Relaxed point defects in PrTb3Ca4Al4Te16 (P-1)

Each is one defect in a periodic cell, named by the atoms that it adds and removes. Nearby atoms may have rearranged, and its site needn't be the most stable one. Unless it was free, the lattice is the bulk crystal's, which may come from another functional.

Al in place of one Te atom (Al9Ca8Pr2Tb6Te31, charge +1), relaxed in r2SCAN+rVV10:
56
Lattice="0.0304 8.9366 7.1535 -0.0134 -8.9435 7.1622 15.415 0.038 0.0185" pbc="T T T"
Pr 15.384 0.033 0.031
Te 2.649 0.238 1.769
Te 10.372 0.189 1.789
Te 14.352 2.354 1.921
Al 1.425 2.3 2.819
Tb 7.768 -0.004 3.239
Ca 3.702 -2.108 3.51
Tb 7.742 -4.439 3.695
Ca 11.795 2.247 3.689
Al 14.061 -2.274 4.357
Te 1.127 -2.329 5.285
Te 8.935 -2.051 5.28
Te 12.875 -0.143 5.35
Te 8.955 6.543 5.272
Te 1.322 -6.654 5.414
Te 12.859 -4.344 5.413
Te 5.571 0.223 5.422
Te 1.48 2.299 5.428
Te 5.582 4.29 5.419
Te 12.947 4.573 5.414
Te 5.206 -4.039 5.456
Al 7.701 2.253 5.526
Al 6.569 -2.041 6.413
Al 6.593 6.551 6.41
Ca 4.048 -6.669 6.93
Pr 0.065 -0.004 7.149
Tb 15.391 -4.431 7.176
Ca 11.389 -2.159 7.238
Tb 0.063 4.463 7.152
Ca 11.406 6.625 7.227
Ca 4.03 2.265 7.297
Al 9.136 -6.691 7.892
Al 8.579 2.249 7.96
Te 6.617 -6.693 8.715
Te 2.578 -4.589 8.854
Te 14.057 -2.241 8.913
Te 10.056 0.2 8.876
Te 10.068 4.289 8.881
Te 14.063 6.653 8.91
Te 10.367 -4.636 8.962
Te 6.376 -2.118 9.01
Te 14.314 2.338 8.989
Te 2.529 4.416 8.983
Te 6.405 6.624 9.007
Te 2.578 0.148 9.071
Te 6.315 2.252 9.445
Al 1.342 2.288 9.979
Tb 7.759 -4.436 10.395
Ca 3.714 -2.336 10.681
Ca 11.703 2.242 10.692
Tb 7.76 -0.002 10.85
Al 14.079 -2.252 11.513
Te 1.139 -2.298 12.46
Te 12.82 -0.175 12.49
Te 9.128 2.244 12.473
Te 5.222 -0.39 12.618

Al in place of one Te atom (Al9Ca8Pr2Tb6Te31, charge +3), relaxed in r2SCAN+rVV10:
56
Lattice="0.0304 8.9366 7.1535 -0.0134 -8.9435 7.1622 15.415 0.038 0.0185" pbc="T T T"
Te 2.733 0.248 1.806
Te 10.351 0.203 1.86
Te 6.67 2.268 1.876
Al 1.417 2.297 2.767
Tb 7.757 -0.223 3.235
Ca 3.569 -2.227 3.428
Ca 12.043 2.237 3.619
Tb 7.732 -4.481 3.66
Al 14.071 -2.274 4.33
Te 1.119 -2.222 5.292
Te 8.944 -2.139 5.289
Te 12.756 -0.219 5.33
Te 1.143 6.525 5.255
Te 1.495 -6.635 5.395
Te 12.944 -4.376 5.407
Te 5.185 -4.084 5.393
Te 5.561 0.194 5.422
Te 1.249 2.274 5.361
Te 5.564 4.326 5.418
Te 12.835 4.616 5.419
Al 7.132 2.258 6.278
Al 6.569 -2.125 6.381
Al 6.591 6.642 6.376
Ca 4.152 -6.662 7.039
Tb 0.094 -4.456 7.1
Ca 3.759 2.259 7.13
Ca 11.445 -2.293 7.236
Pr 15.308 0.054 7.185
Tb 15.357 4.487 7.169
Ca 11.481 6.748 7.238
Al 9.074 2.251 7.94
Al 9.085 -6.691 7.983
Te 14.392 -6.617 8.904
Te 2.638 -4.594 8.877
Te 14.075 -2.314 8.904
Te 10.177 0.135 8.934
Te 2.49 4.394 8.894
Te 10.195 4.352 8.946
Te 14.121 6.73 8.891
Te 10.352 -4.655 9.04
Te 6.351 -2.045 8.972
Te 2.525 0.165 8.968
Te 6.362 6.553 8.965
Te 6.442 2.257 9.05
Te 14.282 2.36 9.062
Al 1.334 2.287 9.973
Tb 7.758 -4.2 10.408
Ca 3.597 -2.212 10.587
Tb 7.75 0.052 10.813
Ca 11.734 2.235 10.832
Al 14.064 -2.271 11.496
Te 8.958 -2.282 12.454
Te 12.913 -0.147 12.503
Te 9.026 2.25 12.531
Te 5.203 -0.334 12.556
Pr 0.16 -0.039 14.244

Al in place of one Te atom (Al9Ca8Pr2Tb6Te31, charge +5), relaxed in r2SCAN+rVV10:
56
Lattice="0.0304 8.9366 7.1535 -0.0134 -8.9435 7.1622 15.415 0.038 0.0185" pbc="T T T"
Te 2.63 0.085 1.705
Te 10.043 0.194 1.768
Te 6.359 -2.12 1.859
Te 14.278 2.332 1.95
Al 1.413 2.018 2.836
Ca 3.704 -2.277 3.523
Tb 7.523 0.069 3.697
Ca 11.617 2.018 3.724
Tb 7.322 4.529 3.818
Al 13.977 -2.337 4.321
Te 13.085 4.56 5.064
Te 1.052 -2.499 5.19
Te 8.948 2.364 5.239
Te 8.732 -2.186 5.347
Te 5.147 -4.326 5.388
Te 12.651 -4.328 5.436
Te 12.969 -0.151 5.352
Te 5.04 -0.146 5.419
Te 1.41 2.302 5.391
Te 4.957 4.814 5.515
Al 6.307 -2.218 6.413
Al 6.394 6.846 6.427
Tb 15.236 -4.559 6.923
Ca 3.923 -6.646 7.028
Ca 11.267 -2.053 7.079
Pr 0.236 -0.112 7.075
Ca 4.078 2.282 7.134
Pr 15.4 8.872 7.194
Tb 15.4 4.417 7.268
Ca 11.232 6.717 7.263
Al 8.422 -7.314 7.576
Al 8.99 2.316 7.872
Te 13.957 -2.284 8.922
Te 10.227 0.215 8.865
Te 14.281 2.15 8.914
Te 6.576 2.269 8.916
Te 2.474 4.378 8.91
Te 13.94 6.593 8.865
Te 6.417 -6.579 8.982
Te 6.422 -2.25 9.026
Te 2.644 0.239 9.019
Te 10.187 4.368 8.953
Te 2.134 -4.492 9.116
Al 1.297 2.281 9.937
Al 15.19 -4.266 10.464
Tb 7.746 0.048 10.642
Ca 3.763 -2.015 10.727
Ca 11.723 2.277 10.689
Tb 7.623 4.539 10.675
Al 13.83 -1.898 11.525
Te 0.951 -2.376 12.31
Te 9.05 2.343 12.399
Te 8.797 -2.245 12.459
Te 5.314 0.036 12.538
Te 1.262 2.169 12.546
Te 12.639 0.007 12.686

Al in place of one Te atom (Al9Ca8Pr2Tb6Te31, charge -1), loosely relaxed in r2SCAN+rVV10:
56
Lattice="0.0304 8.9366 7.1535 -0.0134 -8.9435 7.1622 15.415 0.038 0.0185" pbc="T T T"
Pr 15.367 0.053 0.061
Te 2.581 0.158 1.816
Te 6.435 -2.237 1.858
Te 10.193 0.145 1.91
Te 14.252 2.339 1.962
Al 1.341 2.241 2.824
Ca 3.719 -2.314 3.459
Tb 7.554 0.17 3.569
Tb 7.746 -4.41 3.656
Ca 11.444 2.321 3.817
Al 14.085 -2.243 4.379
Te 1.137 -2.345 5.321
Te 5.015 -0.195 5.319
Te 12.913 -0.086 5.329
Te 1.332 -6.657 5.433
Te 5.203 -4.301 5.413
Te 12.873 -4.306 5.424
Te 8.786 -2.051 5.381
Te 1.461 2.279 5.434
Al 8.325 2.565 5.354
Te 5.868 4.212 5.436
Te 12.92 4.595 5.452
Al 6.36 -2.168 6.387
Al 6.675 6.564 6.413
Ca 4.055 -6.778 7.017
Tb 0.053 4.443 7.143
Tb 15.376 -4.456 7.214
Ca 11.349 -2.095 7.186
Pr 0.083 -0.027 7.19
Ca 4.154 2.149 7.165
Ca 11.395 6.704 7.298
Al 8.847 2.375 7.838
Al 9.074 -6.746 7.899
Te 6.602 -6.577 8.798
Te 10.456 -4.67 8.767
Te 2.548 -4.644 8.903
Te 14.029 -2.256 8.927
Te 10.152 0.251 8.894
Te 2.572 4.288 8.894
Te 14.108 6.646 8.928
Te 6.352 -2.105 8.999
Te 14.329 2.322 9.025
Te 10.222 4.391 9.042
Te 2.625 0.089 9.087
Te 6.491 2.31 9.217
Al 1.378 2.215 9.981
Tb 7.979 -4.322 10.389
Ca 3.822 -2.469 10.78
Tb 7.738 0.031 10.758
Ca 11.698 2.254 10.769
Al 14.082 -2.267 11.535
Te 9.022 -2.167 12.441
Te 1.145 -2.287 12.472
Te 12.844 -0.168 12.504
Te 9.076 2.238 12.47
Te 5.238 -0.39 12.611

Al in place of one Te atom (Al9Ca8Pr2Tb6Te31, charge -3), relaxed in r2SCAN+rVV10:
56
Lattice="0.0304 8.9366 7.1535 -0.0134 -8.9435 7.1622 15.415 0.038 0.0185" pbc="T T T"
Pr 0.004 0.011 0.019
Te 10.223 0.132 1.716
Te 2.61 0.184 1.847
Te 6.416 -2.2 1.884
Te 14.272 2.338 1.918
Al 1.347 2.279 2.804
Ca 3.746 -2.238 3.538
Tb 7.778 0.132 3.629
Ca 11.581 2.253 3.629
Tb 7.79 4.345 3.635
Al 14.066 -2.276 4.384
Te 1.137 -2.322 5.314
Te 12.809 -0.158 5.312
Al 8.984 2.231 5.307
Te 1.344 -6.655 5.407
Te 5.213 -4.297 5.409
Te 8.842 -2.211 5.39
Te 5.19 -0.141 5.389
Te 1.405 2.291 5.423
Te 5.204 4.623 5.383
Te 12.903 4.583 5.392
Te 8.869 6.686 5.387
Te 12.883 -4.356 5.469
Al 6.427 -2.198 6.437
Al 6.451 6.678 6.432
Ca 4.025 -6.697 7.08
Pr 15.393 0.029 7.149
Ca 4.122 2.248 7.127
Tb 15.427 4.537 7.142
Tb 0.003 -4.507 7.191
Ca 11.404 6.655 7.234
Ca 11.366 -2.183 7.252
Al 9.056 2.256 7.803
Al 9.005 -6.703 7.909
Te 6.558 -6.701 8.888
Te 2.551 -4.582 8.924
Te 10.214 -4.595 8.878
Te 14.076 -2.259 8.922
Te 2.552 4.381 8.888
Te 14.102 6.679 8.91
Te 6.442 -2.257 9.041
Te 10.26 0.146 9.044
Te 2.578 0.171 8.973
Te 6.596 2.24 9.049
Te 14.309 2.353 9.017
Te 10.261 4.362 9.05
Al 1.366 2.29 9.942
Ca 3.773 -2.223 10.674
Tb 7.755 -0.013 10.732
Tb 7.751 4.489 10.733
Ca 11.71 2.253 10.828
Al 14.095 -2.253 11.549
Te 1.175 -2.308 12.449
Te 12.846 -0.163 12.526
Te 9.031 2.238 12.464
Te 5.239 -0.164 12.558

Al in place of one Te atom (Al9Ca8Pr2Tb6Te31, charge +2, atomic moments summing to 0.4 μB), relaxed in r2SCAN+rVV10:
56
Lattice="0.0304 8.9366 7.1535 -0.0134 -8.9435 7.1622 15.415 0.038 0.0185" pbc="T T T"
Te 2.694 0.24 1.775
Te 10.35 0.196 1.847
Al 1.442 2.299 2.797
Tb 7.745 -0.108 3.254
Ca 3.646 -2.161 3.472
Tb 7.739 -4.459 3.694
Ca 11.937 2.244 3.652
Al 14.069 -2.283 4.343
Te 1.127 -2.29 5.285
Te 8.941 -2.079 5.291
Te 12.822 -0.187 5.338
Te 8.963 6.587 5.297
Te 1.389 -6.64 5.405
Te 12.892 -4.367 5.407
Te 5.199 -4.059 5.434
Te 5.53 0.193 5.425
Te 1.411 2.288 5.403
Te 5.54 4.316 5.422
Te 12.899 4.603 5.416
Al 7.462 2.251 5.684
Al 6.573 -2.079 6.404
Al 6.591 6.589 6.404
Ca 4.086 -6.664 6.97
Tb 0.023 -4.46 7.132
Tb 0.021 4.459 7.137
Ca 11.417 -2.229 7.241
Pr 15.408 0.043 7.16
Ca 11.447 6.692 7.243
Ca 3.931 2.259 7.259
Al 9.112 -6.689 7.948
Al 8.743 2.246 7.991
Te 6.623 -6.686 8.862
Te 2.606 -4.587 8.856
Te 14.064 -2.267 8.905
Te 10.098 0.177 8.883
Te 10.107 4.308 8.887
Te 14.099 6.682 8.901
Te 14.38 -6.605 9.009
Te 10.356 -4.643 9.018
Te 6.38 -2.088 9
Te 2.544 0.153 9.035
Te 14.296 2.349 9.002
Te 2.509 4.408 8.951
Te 6.39 6.593 8.998
Te 6.379 2.253 9.291
Al 1.327 2.289 9.975
Tb 7.751 -4.328 10.422
Ca 3.67 -2.276 10.632
Ca 11.718 2.239 10.74
Tb 7.758 0.024 10.852
Al 14.072 -2.252 11.501
Te 1.138 -2.343 12.429
Te 12.86 -0.154 12.494
Te 9.095 2.249 12.513
Te 5.216 -0.365 12.598
Pr 0.068 -0.026 14.286

Al in place of one Te atom (Al9Ca8Pr2Tb6Te31, charge +4, atomic moments summing to 0.5 μB), relaxed in r2SCAN+rVV10:
56
Lattice="0.0304 8.9366 7.1535 -0.0134 -8.9435 7.1622 15.415 0.038 0.0185" pbc="T T T"
Te 2.633 0.055 1.671
Te 10.104 0.195 1.79
Te 6.366 -2.129 1.857
Te 14.282 2.302 1.932
Al 1.444 2.036 2.767
Ca 3.69 -2.275 3.511
Tb 7.568 0.045 3.693
Ca 11.665 2.1 3.734
Tb 7.318 4.509 3.82
Al 14.011 -2.337 4.318
Te 1.07 -2.449 5.229
Te 8.956 2.351 5.241
Te 12.869 4.655 5.207
Te 12.952 -0.148 5.305
Te 1.361 2.289 5.349
Te 5.148 -4.321 5.376
Te 12.703 -4.325 5.446
Te 8.755 -2.22 5.359
Te 5.071 -0.142 5.408
Te 4.949 4.804 5.502
Al 6.32 -2.223 6.405
Al 6.365 6.846 6.418
Ca 3.913 -6.637 7.032
Tb 15.283 -4.521 7.009
Ca 11.327 -2.038 7.092
Pr 0.154 -0.092 7.114
Ca 4.025 2.283 7.125
Tb 15.348 4.451 7.184
Ca 11.267 6.691 7.238
Pr 15.372 8.907 7.189
Al 8.477 -7.333 7.6
Al 8.982 2.312 7.879
Te 13.98 -2.296 8.932
Te 10.209 0.214 8.88
Te 14.254 2.215 8.913
Te 6.556 2.258 8.906
Te 2.431 4.404 8.873
Te 13.958 6.604 8.87
Te 6.447 -6.612 8.972
Te 2.302 -4.555 9.015
Te 6.424 -2.273 9.021
Te 2.605 0.258 9.018
Te 10.171 4.367 8.964
Al 1.269 2.32 9.936
Al 15.301 -4.371 10.634
Tb 7.716 0.03 10.647
Ca 3.717 -2.062 10.667
Ca 11.719 2.286 10.712
Tb 7.615 4.522 10.672
Al 13.832 -1.951 11.533
Te 0.973 -2.308 12.341
Te 9.03 2.315 12.399
Te 8.771 -2.255 12.47
Te 5.26 0.009 12.505
Te 1.253 2.206 12.542
Te 12.643 0.001 12.654

Tb in place of one Ca atom (Al16Ca15Pr4Tb13Te64, charge +1), relaxed in r2SCAN+rVV10:
112
Lattice="-0.0389 -8.9332 -14.3114 -0.0049 -8.9469 14.3201 -15.3931 8.9021 -0.0229" pbc="T T T"
Ca -11.723 -2.246 -10.815
Ca -3.75 -6.719 -10.68
Tb -7.725 -4.477 -10.731
Te -2.613 -9.129 -8.987
Te -6.433 -6.72 -9.001
Te -14.307 -2.341 -9.027
Te -6.594 -2.227 -8.952
Te -2.533 -4.391 -8.907
Te -10.24 -4.306 -8.944
Te -10.236 -0.113 -8.916
Te -13.975 2.258 -8.904
Al -9.016 -2.242 -7.903
Pr -0.05 -8.951 -7.157
Ca -11.388 -6.705 -7.226
Ca -4.048 -2.266 -7.088
Al -6.421 -6.722 -6.39
Te -1.386 -11.23 -5.401
Te -5.22 -8.816 -5.368
Te -8.859 -6.718 -5.358
Te -12.894 -4.589 -5.417
Te -5.212 -4.631 -5.365
Te -12.765 0.203 -5.378
Te -1.116 -6.628 -5.291
Te -9.021 -2.243 -5.304
Al -14.079 -6.675 -4.357
Al -14.059 2.262 -4.351
Tb -7.725 -8.951 -3.577
Tb -7.714 -4.491 -3.579
Ca -11.701 -2.271 -3.641
Tb -7.713 -0.024 -3.564
Ca -3.735 -6.723 -3.509
Al -1.382 -11.236 -2.796
Al -1.359 -2.3 -2.804
Te -14.301 -2.342 -1.878
Te -14.279 6.589 -1.881
Te -6.602 -11.195 -1.79
Te -10.23 -9.094 -1.787
Te -2.609 -9.135 -1.825
Te -14.062 -6.678 -1.756
Te -6.422 -6.724 -1.847
Te -10.22 -4.343 -1.797
Te -6.582 -2.252 -1.794
Te -10.228 -0.163 -1.792
Te -2.588 -0.199 -1.833
Te -6.41 2.216 -1.849
Te -14.017 2.256 -1.766
Te -10.214 4.605 -1.798
Te -2.561 -13.326 -1.745
Te -2.535 -4.388 -1.747
Al -9.042 -11.188 -0.759
Al -9.022 -2.254 -0.764
Ca -11.388 -6.708 -0.085
Ca -11.356 2.231 -0.06
Pr -15.434 -8.974 -0.015
Tb -15.422 -4.51 -0.016
Pr -15.411 -0.037 -0.006
Tb -15.398 4.43 -0.01
Ca -4.06 -11.211 0.066
Ca -4.04 -2.266 0.061
Al -6.42 -6.725 0.759
Al -6.4 2.215 0.767
Te -12.876 -4.589 1.737
Te -1.368 -2.295 1.748
Te -12.865 4.347 1.742
Te -5.233 -13.572 1.795
Te -1.39 -11.242 1.754
Te -12.824 -8.783 1.816
Te -5.21 -8.813 1.784
Te -8.861 -6.721 1.794
Te -5.201 -4.641 1.787
Te -5.197 0.119 1.784
Te -12.814 0.163 1.825
Te -8.833 2.22 1.811
Te -1.12 -15.571 1.903
Te -9.033 -11.188 1.856
Te -1.127 -6.629 1.873
Te -9.013 -2.254 1.852
Al -14.034 -6.681 2.785
Al -14.048 2.261 2.799
Ca -11.706 -2.252 3.502
Tb -7.704 -8.954 3.553
Ca -3.715 -6.728 3.649
Tb -7.693 -4.494 3.55
Tb -7.697 -0.023 3.582
Al -1.347 -2.304 4.347
Al -1.367 -11.24 4.354
Te -2.602 -9.149 5.338
Te -6.417 -6.726 5.296
Te -14.288 -2.353 5.292
Te -10.226 -4.382 5.397
Te -2.531 -4.383 5.416
Te -6.577 -2.279 5.362
Te -10.213 -0.191 5.374
Te -14.018 2.258 5.399
Al -8.998 -2.258 6.414
Tb -11.382 -6.711 7.086
Pr -15.4 -0.03 7.145
Tb -15.387 4.418 7.143
Tb -0.034 -13.403 7.161
Ca -4.035 -2.273 7.228
Al -6.411 -6.727 7.899
Te -1.363 -11.249 8.912
Te -5.231 -8.816 8.94
Te -8.878 -6.723 8.926
Te -12.822 -4.632 8.871
Te -5.221 -4.643 8.946
Te -1.122 -6.632 9.031
Te -9.005 -2.26 9.013
Te -12.807 0.161 8.975
Ca -11.683 -2.23 10.68
Ca -3.724 -6.731 10.801
Tb -7.707 -4.484 10.755

Pr in place of one Ca atom (Al16Ca15Pr5Tb12Te64, charge +1), relaxed in r2SCAN+rVV10:
112
Lattice="-0.0389 -8.9332 -14.3114 -0.0049 -8.9469 14.3201 -15.3931 8.9021 -0.0229" pbc="T T T"
Ca -11.717 -2.247 -10.823
Ca -3.745 -6.725 -10.683
Tb -7.728 -4.495 -10.745
Te -2.627 -9.139 -8.988
Te -6.428 -6.725 -9.01
Te -10.236 -4.334 -8.968
Te -14.312 -2.348 -9.041
Te -6.589 -2.244 -8.977
Te -2.556 -4.387 -8.911
Te -10.236 -0.157 -8.948
Te -14.052 2.26 -8.925
Al -9.024 -2.253 -7.933
Ca -11.386 -6.707 -7.247
Tb -15.398 -4.501 -7.15
Pr -15.421 -0.034 -7.177
Tb -15.408 4.429 -7.18
Ca -4.073 -2.293 -7.085
Al -6.434 -6.726 -6.401
Te -1.408 -11.239 -5.418
Te -5.227 -8.81 -5.371
Te -8.871 -6.723 -5.372
Te -12.883 -4.598 -5.416
Te -5.22 -4.643 -5.368
Te -1.14 -6.629 -5.297
Te -9.015 -2.244 -5.326
Te -12.834 0.159 -5.344
Al -14.083 -6.678 -4.361
Al -14.061 2.261 -4.371
Ca -11.699 -2.246 -3.658
Tb -7.743 -8.963 -3.596
Tb -7.733 -4.487 -3.598
Tb -7.711 -0.02 -3.581
Ca -3.729 -6.727 -3.52
Al -1.388 -11.244 -2.816
Al -1.366 -2.296 -2.819
Te -6.423 -6.727 -1.861
Te -14.304 -2.364 -1.898
Te -6.401 2.212 -1.857
Te -14.283 6.602 -1.9
Te -2.556 -13.337 -1.76
Te -6.603 -11.191 -1.806
Te -10.241 -9.098 -1.797
Te -2.618 -9.147 -1.825
Te -14.065 -6.684 -1.764
Te -2.547 -4.382 -1.75
Te -10.229 -4.344 -1.804
Te -6.58 -2.266 -1.81
Te -10.217 -0.16 -1.798
Te -2.585 -0.192 -1.844
Te -14.038 2.259 -1.769
Te -10.205 4.597 -1.806
Al -9.042 -11.192 -0.78
Al -9.019 -2.255 -0.783
Ca -11.4 -6.711 -0.084
Ca -11.365 2.229 -0.08
Tb -15.389 4.448 -0.051
Ca -4.06 -11.247 0.039
Pr -15.434 -8.973 -0.014
Tb -15.423 -4.518 -0.019
Ca -4.038 -2.237 0.036
Pr -15.396 -0.058 -0.049
Al -6.467 -6.727 0.73
Al -6.398 2.212 0.753
Te -1.4 -11.236 1.736
Te -12.893 -4.595 1.733
Te -1.378 -2.306 1.732
Te -12.874 4.346 1.731
Te -5.231 -13.579 1.791
Te -9.027 -11.202 1.833
Te -12.844 -8.781 1.815
Te -5.239 -8.819 1.762
Te -8.871 -6.723 1.801
Te -5.227 -4.641 1.768
Te -9.004 -2.25 1.829
Te -5.196 0.119 1.777
Te -12.824 0.159 1.816
Te -8.836 2.215 1.786
Te -1.152 -15.572 1.868
Te -1.117 -6.633 1.859
Al -14.073 -6.682 2.794
Al -14.024 2.259 2.804
Ca -11.699 -2.258 3.492
Tb -7.776 -8.986 3.575
Tb -7.763 -4.468 3.573
Tb -7.7 -0.014 3.567
Pr -3.738 -6.734 3.653
Al -1.356 -11.286 4.327
Al -1.333 -2.267 4.324
Te -2.603 -9.172 5.32
Te -6.449 -6.729 5.317
Te -14.295 -2.353 5.271
Te -6.571 -2.269 5.339
Te -10.21 -0.17 5.349
Te -2.532 -4.365 5.402
Te -10.227 -4.347 5.363
Te -14.039 2.251 5.398
Al -9.008 -2.254 6.381
Ca -11.394 -6.714 7.093
Ca -4.055 -2.25 7.232
Pr -15.37 -0.054 7.167
Al -6.405 -6.732 7.951
Te -1.395 -11.247 8.898
Te -5.203 -8.828 8.94
Te -8.846 -6.73 8.949
Te -12.886 -4.595 8.897
Te -5.195 -4.64 8.943
Te -1.121 -6.636 9.009
Te -8.999 -2.267 8.989
Te -12.792 0.164 8.978
Tb -7.706 -4.498 10.736
Ca -11.681 -2.264 10.659
Ca -3.72 -6.734 10.798

Ca in place of one Pr atom (Al16Ca17Pr3Tb12Te64, charge -1), relaxed in r2SCAN+rVV10:
112
Lattice="-0.0389 -8.9332 -14.3114 -0.0049 -8.9469 14.3201 -15.3931 8.9021 -0.0229" pbc="T T T"
Ca -11.736 -2.21 -10.84
Ca -3.703 -6.728 -10.7
Tb -7.73 -4.483 -10.741
Te -2.631 -9.147 -8.98
Te -6.414 -6.72 -9.015
Te -10.244 -4.325 -8.97
Te -14.316 -2.35 -9.04
Te -6.586 -2.251 -8.961
Te -10.219 -0.153 -8.952
Te -2.557 -4.379 -8.912
Te -14.054 2.267 -8.922
Al -9.025 -2.248 -7.93
Ca -11.404 -6.7 -7.238
Tb -0.019 -4.467 -7.158
Pr -15.421 -0.033 -7.191
Ca -4.039 -2.264 -7.097
Al -6.427 -6.722 -6.403
Te -1.399 -11.23 -5.407
Te -5.224 -8.812 -5.374
Te -8.864 -6.717 -5.369
Te -12.899 -4.589 -5.426
Te -5.222 -4.632 -5.372
Te -1.138 -6.631 -5.294
Te -9.026 -2.252 -5.317
Te -12.831 0.163 -5.338
Al -14.06 2.265 -4.358
Al -14.078 -6.673 -4.333
Tb -7.736 -8.96 -3.588
Tb -7.725 -4.486 -3.58
Ca -11.723 -2.259 -3.648
Tb -7.711 -0.019 -3.587
Ca -3.729 -6.715 -3.509
Al -1.379 -11.244 -2.804
Al -1.347 -2.256 -2.794
Te -6.428 -6.728 -1.852
Te -14.309 -2.36 -1.869
Te -6.411 2.216 -1.854
Te -14.288 6.63 -1.866
Te -2.573 -13.323 -1.753
Te -6.597 -11.197 -1.807
Te -10.233 -9.099 -1.796
Te -2.617 -9.142 -1.832
Te -14.071 -6.71 -1.757
Te -2.531 -4.378 -1.768
Te -10.225 -4.347 -1.796
Te -6.578 -2.255 -1.805
Te -10.219 -0.163 -1.799
Te -2.577 -0.186 -1.816
Te -14.044 2.267 -1.761
Te -10.201 4.6 -1.806
Al -9.036 -11.19 -0.773
Al -9.016 -2.256 -0.777
Ca -11.434 -6.729 -0.064
Ca -11.379 2.233 -0.081
Tb -0.034 -13.472 0.01
Pr -0.021 -8.941 0.003
Ca -4 -2.25 0.047
Tb -15.402 4.493 -0.026
Ca -4.058 -11.213 0.065
Al -6.42 -6.722 0.761
Al -6.4 2.211 0.757
Te -1.392 -11.246 1.745
Te -1.362 -2.267 1.739
Te -12.863 4.344 1.736
Te -5.235 -13.579 1.79
Te -9.024 -11.195 1.838
Te -12.858 -8.793 1.797
Te -5.216 -8.815 1.783
Te -8.858 -6.724 1.789
Te -12.905 -4.602 1.751
Te -5.211 -4.631 1.78
Te -9.007 -2.251 1.836
Te -5.203 0.119 1.779
Te -12.819 0.163 1.817
Te -8.839 2.218 1.791
Te -1.148 -15.609 1.85
Te -1.126 -6.62 1.852
Al -14.088 -6.725 2.777
Al -14.057 2.265 2.788
Ca -11.706 -2.265 3.492
Tb -7.724 -8.96 3.571
Ca -3.713 -6.72 3.631
Tb -7.712 -4.493 3.564
Tb -7.699 -0.018 3.571
Al -1.376 -11.244 4.342
Al -1.357 -2.306 4.316
Te -2.605 -9.142 5.323
Te -6.41 -6.727 5.301
Te -14.298 -2.348 5.277
Te -2.536 -4.39 5.408
Te -10.214 -4.346 5.356
Te -6.572 -2.263 5.353
Te -10.21 -0.167 5.357
Te -14.036 2.251 5.391
Al -9.009 -2.257 6.387
Ca -11.397 -6.715 7.081
Pr -0.015 -8.946 7.175
Tb -0.002 -4.474 7.159
Ca -4.031 -2.28 7.221
Al -6.411 -6.731 7.914
Te -1.382 -11.247 8.906
Te -5.216 -8.825 8.935
Te -8.85 -6.727 8.945
Te -12.88 -4.599 8.895
Te -1.119 -6.629 9.023
Te -5.192 -4.654 8.953
Te -9.02 -2.259 8.999
Te -12.804 0.168 8.964
Tb -7.705 -4.495 10.725
Ca -11.732 -2.251 10.683
Ca -3.7 -6.769 10.822
Ca -0.004 -8.947 14.318
